Relaxed structures: I-42m Cu2HgSiTe4(001) on R-3m RbSmO2(0001)

3 cells of Cu2HgSiTe4(001) on 10 of RbSmO2(0001), with [010] along [1-100]; the film is strained by +1.1% and −2.7% in the plane and +1.2% along its normal. The learned potential PET-MAD placed the film on the substrate, for up to three pairs of terminations. DFT then relaxed up to 6 Å on each side of the interface, with the rest of the substrate held and the rest of the film rigid, and the same atoms of each slab alone.

The interface (24 Cu, 12 Hg, 60 O, 30 Rb, 12 Si, 30 Sm and 48 Te atoms), relaxed in r2SCAN+rVV10:
216
Lattice="-5.358 -3.0935 0 8.9301 -15.4673 0 0 0 57.6" pbc="T T F"
Rb 5.228 -15.546 7.174
Rb 3.442 -12.452 7.174
Rb 1.656 -9.359 7.174
Rb -0.13 -6.265 7.174
Rb -1.916 -3.172 7.174
O 5.283 -13.448 8.984
O 3.497 -10.354 8.984
O 1.711 -7.261 8.984
O -0.075 -4.167 8.984
O -1.861 -1.074 8.984
O 3.614 -16.473 9.105
O 1.828 -13.379 9.105
O 0.042 -10.286 9.105
O -1.744 -7.192 9.105
O -3.53 -4.099 9.105
Sm 7.154 -14.429 10.057
Sm 5.369 -11.335 10.057
Sm 3.583 -8.242 10.057
Sm 1.796 -5.149 10.057
Sm 0.01 -2.055 10.057
Sm 3.553 -14.445 10.193
Sm 1.767 -11.352 10.193
Sm -0.019 -8.259 10.193
Sm -1.805 -5.165 10.193
Sm -3.591 -2.072 10.193
O 7.102 -12.397 11.229
O 5.316 -9.303 11.229
O 3.53 -6.21 11.229
O 1.744 -3.116 11.229
O -0.042 -0.023 11.229
O 5.379 -15.454 11.282
O 3.593 -12.36 11.282
O 1.807 -9.267 11.282
O 0.021 -6.173 11.282
O -1.765 -3.08 11.282
Rb 3.572 -16.498 13.315
Rb 1.786 -13.405 13.315
Rb 5.358 -13.405 13.315
Rb 0 -10.312 13.315
Rb 3.572 -10.312 13.315
Rb -1.786 -7.218 13.315
Rb 1.786 -7.218 13.315
Rb -3.572 -4.125 13.315
Rb 0 -4.125 13.315
Rb -1.786 -1.031 13.315
O 3.572 -14.436 15.388
O 7.144 -14.436 15.388
O 1.786 -11.343 15.388
O 5.358 -11.343 15.388
O 0 -8.249 15.388
O 3.572 -8.249 15.388
O -1.786 -5.156 15.388
O 1.786 -5.156 15.388
O -3.572 -2.062 15.388
O 0 -2.062 15.388
Sm 5.358 -15.467 16.567
Sm 3.572 -12.374 16.567
Sm 7.144 -12.374 16.567
Sm 1.786 -9.28 16.567
Sm 5.358 -9.28 16.567
Sm 0 -6.187 16.567
Sm 3.572 -6.187 16.567
Sm -1.786 -3.093 16.567
Sm 1.786 -3.094 16.567
Sm 0 0 16.567
O 3.572 -16.498 17.745
O 1.786 -13.405 17.745
O 5.358 -13.405 17.745
O 0 -10.312 17.745
O 3.572 -10.312 17.745
O -1.786 -7.218 17.745
O 1.786 -7.218 17.745
O -3.572 -4.125 17.745
O 0 -4.125 17.745
O -1.786 -1.031 17.745
Rb 3.572 -14.436 19.818
Rb 7.144 -14.436 19.818
Rb 1.786 -11.343 19.818
Rb 5.358 -11.343 19.818
Rb 0 -8.249 19.818
Rb 3.572 -8.249 19.818
Rb -1.786 -5.156 19.818
Rb 1.786 -5.156 19.818
Rb -3.572 -2.062 19.818
Rb 0 -2.062 19.818
O 5.316 -15.492 21.838
O 3.535 -12.398 21.833
O 1.746 -9.301 21.838
O -0.039 -6.213 21.835
O -1.826 -3.114 21.834
O 3.61 -18.533 21.912
O 1.833 -15.449 21.91
O 0.04 -12.342 21.909
O -1.746 -9.26 21.915
O -3.524 -6.163 21.908
Sm 7.141 -16.497 22.981
Sm 5.362 -13.408 22.976
Sm 3.571 -10.31 22.973
Sm 1.784 -7.219 22.983
Sm 0.002 -4.124 22.969
Sm 3.546 -16.515 23.15
Sm 1.773 -13.414 23.161
Sm -0.028 -10.329 23.15
Sm -1.806 -7.229 23.159
Sm -3.589 -4.136 23.157
O 7.069 -14.479 24.142
O 5.301 -11.375 24.111
O 3.503 -8.294 24.146
O 1.717 -5.192 24.129
O -0.06 -2.1 24.114
O 3.652 -14.385 24.262
O 1.871 -11.302 24.256
O 0.072 -8.199 24.261
O -1.699 -5.106 24.26
O -3.495 -2.02 24.259
Rb 5.392 -15.449 26.067
Rb 3.792 -12.244 26.07
Rb 1.818 -9.259 26.05
Rb 0.14 -6.101 26.077
Rb -1.625 -3.005 26.055
Te 6.788 -13.994 29.228
Te 2.014 -13.329 29.243
Te 3.802 -8.845 29.227
Te -0.965 -8.181 29.199
Te 0.831 -3.684 29.212
Te -3.915 -3.02 29.222
Cu 4.388 -13.778 29.385
Cu 1.419 -8.486 29.446
Cu -1.569 -3.582 29.522
Hg 5.822 -16.22 30.81
Hg 2.853 -11.065 30.824
Hg -0.137 -5.921 30.796
Si 1.672 -15.205 30.929
Si -1.3 -10.045 30.91
Si -4.289 -4.888 30.908
Te 3.607 -15.681 32.508
Te 5.089 -11.634 32.499
Te 0.627 -10.521 32.506
Te 2.106 -6.475 32.482
Te -2.355 -5.367 32.501
Te -0.87 -1.32 32.489
Cu 4.349 -13.656 33.837
Cu 1.372 -8.5 33.837
Cu -1.604 -3.345 33.837
Cu 3.165 -17.78 33.893
Cu 0.189 -12.625 33.893
Cu -2.788 -7.469 33.893
Te 6.368 -14.358 35.23
Te 2.331 -12.974 35.241
Te 3.391 -9.202 35.23
Te -0.646 -7.818 35.241
Te 0.415 -4.047 35.23
Te -3.623 -2.662 35.241
Hg 1.675 -15.22 36.842
Hg -1.302 -10.064 36.842
Hg -4.278 -4.908 36.842
Si 5.842 -16.241 36.853
Si 2.866 -11.085 36.853
Si -0.111 -5.929 36.853
Te 3.937 -15.749 38.463
Te 4.777 -11.566 38.46
Te 0.96 -10.593 38.463
Te 1.8 -6.411 38.46
Te -2.016 -5.438 38.463
Te -1.176 -1.255 38.46
Cu 3.158 -17.781 39.804
Cu 0.181 -12.625 39.804
Cu -2.795 -7.469 39.804
Cu 4.356 -13.656 39.859
Cu 1.379 -8.5 39.859
Cu -1.597 -3.344 39.859
Te 6.498 -14.005 41.208
Te 2.201 -13.327 41.196
Te 3.521 -8.849 41.208
Te -0.776 -8.171 41.196
Te 0.545 -3.693 41.208
Te -3.753 -3.015 41.196
Hg 5.842 -16.251 42.808
Si 1.675 -15.21 42.819
Hg 2.866 -11.095 42.808
Si -1.302 -10.054 42.819
Hg -0.111 -5.939 42.808
Si -4.278 -4.898 42.819
Te 3.587 -15.691 44.426
Te 5.128 -11.624 44.429
Te 0.61 -10.535 44.426
Te 2.151 -6.469 44.429
Te -2.367 -5.38 44.426
Te -0.826 -1.313 44.429
Cu 3.165 -17.78 45.825
Cu 4.349 -13.656 45.77
Cu 0.189 -12.625 45.825
Cu 1.372 -8.5 45.77
Cu -2.788 -7.469 45.825
Cu -1.604 -3.345 45.77
Te 6.393 -14.321 47.161
Te 2.307 -13.003 47.171
Te 3.417 -9.166 47.161
Te -0.67 -7.847 47.171
Te 0.44 -4.01 47.161
Te -3.646 -2.691 47.171
Si 5.846 -16.238 48.737
Si 2.869 -11.082 48.737
Si -0.108 -5.926 48.737
Hg 1.672 -15.214 48.906
Hg -1.305 -10.058 48.906
Hg -4.281 -4.902 48.906
Cu 3.155 -17.776 50.392
Te 4.078 -15.545 50.413
Cu 0.178 -12.62 50.392
Te 4.636 -11.768 50.419
Te 1.101 -10.389 50.413
Cu -2.799 -7.464 50.392
Te 1.659 -6.612 50.419
Te -1.875 -5.233 50.413
Te -1.318 -1.457 50.419

The strained slab of I-42m Cu2HgSiTe4(001) alone (24 Cu, 12 Hg, 12 Si and 48 Te atoms), relaxed in r2SCAN+rVV10:
96
Lattice="-5.358 -3.0935 0 8.9301 -15.4673 0 0 0 34.56" pbc="T T F"
Te 6.718 -14.022 6.691
Cu 4.338 -13.668 6.705
Te 1.957 -13.328 6.692
Te 3.744 -8.867 6.688
Cu 1.365 -8.514 6.7
Te -1.017 -8.174 6.689
Te 0.768 -3.712 6.691
Cu -1.612 -3.358 6.708
Te -3.994 -3.019 6.693
Hg 5.833 -16.256 8.251
Hg 2.856 -11.099 8.251
Hg -0.12 -5.945 8.251
Si 1.662 -15.223 8.365
Si -1.314 -10.068 8.364
Si -4.29 -4.914 8.366
Te 3.597 -15.696 9.95
Te 5.088 -11.651 9.953
Te 0.621 -10.541 9.95
Te 2.113 -6.495 9.953
Te -2.355 -5.385 9.95
Te -0.865 -1.339 9.953
Cu 3.154 -17.796 11.343
Cu 4.337 -13.672 11.288
Cu 0.177 -12.64 11.343
Cu 1.36 -8.516 11.288
Cu -2.8 -7.485 11.343
Cu -1.616 -3.36 11.288
Te 6.356 -14.374 12.68
Te 2.319 -12.989 12.692
Te 3.38 -9.218 12.68
Te -0.658 -7.833 12.692
Te 0.403 -4.062 12.68
Te -3.635 -2.678 12.692
Si 5.83 -16.256 14.303
Hg 1.663 -15.235 14.292
Si 2.854 -11.101 14.303
Hg -1.313 -10.079 14.292
Si -0.123 -5.945 14.303
Hg -4.29 -4.924 14.292
Te 3.925 -15.765 15.913
Te 4.765 -11.582 15.91
Te 0.948 -10.609 15.913
Te 1.789 -6.426 15.91
Te -2.028 -5.453 15.913
Te -1.188 -1.271 15.91
Cu 3.146 -17.796 17.254
Cu 4.344 -13.671 17.309
Cu 0.17 -12.641 17.254
Cu 1.368 -8.516 17.309
Cu -2.807 -7.485 17.254
Cu -1.609 -3.36 17.309
Te 2.189 -13.343 18.646
Te -0.788 -8.187 18.646
Te -3.765 -3.031 18.646
Te 6.486 -14.02 18.658
Te 3.509 -8.865 18.658
Te 0.533 -3.709 18.658
Hg 5.83 -16.266 20.258
Si 1.663 -15.225 20.269
Hg 2.854 -11.111 20.258
Si -1.314 -10.07 20.269
Hg -0.123 -5.955 20.258
Si -4.29 -4.914 20.269
Te 3.575 -15.707 21.876
Te 5.116 -11.64 21.879
Te 0.598 -10.551 21.876
Te 2.139 -6.484 21.879
Te -2.379 -5.395 21.876
Te -0.838 -1.329 21.879
Cu 4.337 -13.672 23.22
Cu 1.36 -8.516 23.22
Cu -1.616 -3.36 23.22
Cu 3.154 -17.796 23.276
Cu 0.177 -12.64 23.276
Cu -2.8 -7.485 23.276
Te 6.381 -14.337 24.611
Te 2.295 -13.018 24.621
Te 3.405 -9.181 24.611
Te -0.681 -7.862 24.621
Te 0.428 -4.025 24.611
Te -3.658 -2.707 24.621
Si 5.834 -16.253 26.187
Si 2.857 -11.097 26.187
Si -0.119 -5.942 26.187
Hg 1.66 -15.229 26.356
Hg -1.317 -10.073 26.356
Hg -4.293 -4.918 26.356
Cu 3.143 -17.791 27.842
Cu 0.166 -12.636 27.842
Cu -2.81 -7.48 27.842
Te 4.066 -15.56 27.863
Te 4.624 -11.784 27.869
Te 1.089 -10.405 27.863
Te 1.647 -6.628 27.869
Te -1.887 -5.249 27.863
Te -1.329 -1.472 27.869
